Relaxed surfaces of TeNb2Se2O13 (C2)

Miller indices refer to the conventional cell with roughly a = 12.4 Å, b = 7.4 Å, c = 13.6 Å, beta = 127.2°. A slab's termination, or an adsorbate's site, needn't be the most stable one. Unless it was free, the lattice is the bulk crystal's, which may come from another functional.

A (001) slab (4 Nb, 26 O, 4 Se and 2 Te atoms), relaxed in r2SCAN+rVV10:
36
Lattice="7.2014 0 0 -3.4022 6.3471 0 0 0 28.2168" pbc="T T F"
O 0.174 4.223 7.322
Se 0.087 4.251 8.894
O -1.241 3.446 9.511
O 1.452 3.444 9.553
O 0.093 5.779 9.556
O 2.206 1.396 11.14
O 3.62 3.712 11.116
O 4.932 1.289 11.171
Nb 5.414 2.999 11.449
Te 1.855 3.212 11.504
Nb -0.023 6.269 11.58
O 0.083 2.671 11.857
O -1.298 5.022 11.857
O 1.455 5.006 11.882
O 4.92 2.868 13.428
O 2.25 2.953 13.432
O 3.533 0.62 13.467
Se 7.189 0 14.02
Se 3.592 2.153 14.196
O 2.464 5.571 14.75
O -0.01 1.508 14.789
O -2.075 5.543 14.785
O 0.109 5.811 16.335
O 1.424 3.392 16.359
O -1.3 3.499 16.36
Nb 1.921 5.105 16.636
Te -1.661 5.316 16.713
Nb -0.128 2.005 16.768
O 5.794 0.772 17.046
O 1.348 0.761 17.101
O 3.775 4.768 17.077
O 0.008 2.698 18.706
O 1.434 4.976 18.661
O -1.266 5.071 18.664
Se 0.09 4.249 19.322
O 0.025 4.312 20.894

A (001) slab (4 Nb, 26 O, 4 Se and 2 Te atoms), relaxed in r2SCAN+rVV10:
36
Lattice="7.2014 0 0 -3.4022 6.3471 0 0 0 25.9841" pbc="T T F"
Se 7.18 0.012 7.331
O 2.447 5.55 7.998
O -0.044 1.533 8.058
O -2.06 5.56 8.053
O 0.12 5.804 9.627
O 1.409 3.386 9.665
O -1.294 3.506 9.66
Nb 1.928 5.083 9.921
Te -1.65 5.325 9.997
Nb -0.146 2.002 10.075
O 5.809 0.747 10.34
O 3.781 4.781 10.341
O 1.337 0.763 10.375
O 3.68 2.144 11.8
O -0.008 2.695 12.018
O 1.44 4.97 11.956
O -1.267 5.084 11.961
Se 0.087 4.256 12.608
Se 3.589 2.159 13.376
O 2.258 1.339 13.966
O 4.959 1.358 14.023
O 3.579 3.69 14.028
O 0.031 4.328 14.184
O -0.08 1.611 15.609
O -2.206 5.545 15.644
O 2.307 5.664 15.643
Nb 1.713 0.889 15.909
Te 5.352 1.133 15.988
Nb 3.449 4.173 16.063
O 3.581 0.588 16.324
O 2.197 2.914 16.32
O 4.938 2.92 16.357
O 1.251 0.757 17.926
O 5.753 0.883 17.932
O 3.615 4.85 17.986
Se 7.101 0.059 18.653

A (001) slab (8 Nb, 52 O, 8 Se and 4 Te atoms), relaxed in r2SCAN+rVV10 with the first 44 atoms held:
72
Lattice="7.2014 0 0 -3.4022 6.3471 0 0 0 39.2167" pbc="T T F"
O 2.262 2.944 13.449
O 4.909 2.864 13.45
O 3.539 0.628 13.484
Se 3.785 6.342 14.006
Se 3.589 2.149 14.211
O 2.469 5.58 14.733
O -0.008 1.497 14.767
O -2.089 5.549 14.768
O 1.43 3.408 16.331
O -1.288 3.508 16.343
O 0.105 5.799 16.322
Nb 1.919 5.096 16.601
Nb -0.136 1.995 16.726
Te -1.665 5.317 16.677
O 5.809 0.779 17.003
O 3.77 4.792 17.031
O 1.33 0.753 17.056
O 3.667 2.133 18.39
O 1.419 4.98 18.621
O -1.264 5.063 18.621
O 0.013 2.708 18.665
Se 0.082 4.249 19.259
Se 3.586 2.152 19.957
O 2.259 1.363 20.552
O 4.938 1.35 20.596
O 3.598 3.675 20.596
O 0.027 4.312 20.827
O -0.085 1.6 22.161
O -2.178 5.56 22.213
O 2.321 5.659 22.186
Nb 1.702 0.895 22.49
Te 5.352 1.116 22.54
Nb 3.465 4.171 22.616
O 3.58 0.594 22.873
O 2.207 2.943 22.886
O 4.94 2.904 22.895
O 1.202 0.773 24.45
O 5.756 0.853 24.449
O 3.631 4.884 24.484
Se 0.078 4.251 25.006
Se 7.083 0.058 25.21
O -1.239 3.488 25.733
O 1.406 3.457 25.767
O 0.084 5.752 25.767
O 0.171 4.221 7.345
Se 0.087 4.249 8.917
O -1.241 3.445 9.536
O 1.453 3.441 9.573
O 0.096 5.777 9.578
O 3.623 3.71 11.134
O 4.938 1.286 11.194
O 2.209 1.393 11.158
Nb 5.417 2.997 11.476
Te 1.859 3.209 11.523
Nb -0.019 6.267 11.601
O 0.087 2.67 11.881
O -1.293 5.021 11.881
O 1.458 5.002 11.903
O 4.916 1.305 27.336
O 2.192 1.41 27.336
O 3.599 3.721 27.314
Nb 5.412 3.017 27.616
Te 1.829 3.226 27.694
Nb -0.038 6.262 27.741
O -1.32 5.032 28.023
O 0.063 2.677 28.059
O 1.437 5.019 28.083
O 4.925 2.887 29.639
O 2.226 2.978 29.644
O 3.502 0.607 29.681
Se 3.583 2.156 30.3
O 3.519 2.217 31.872
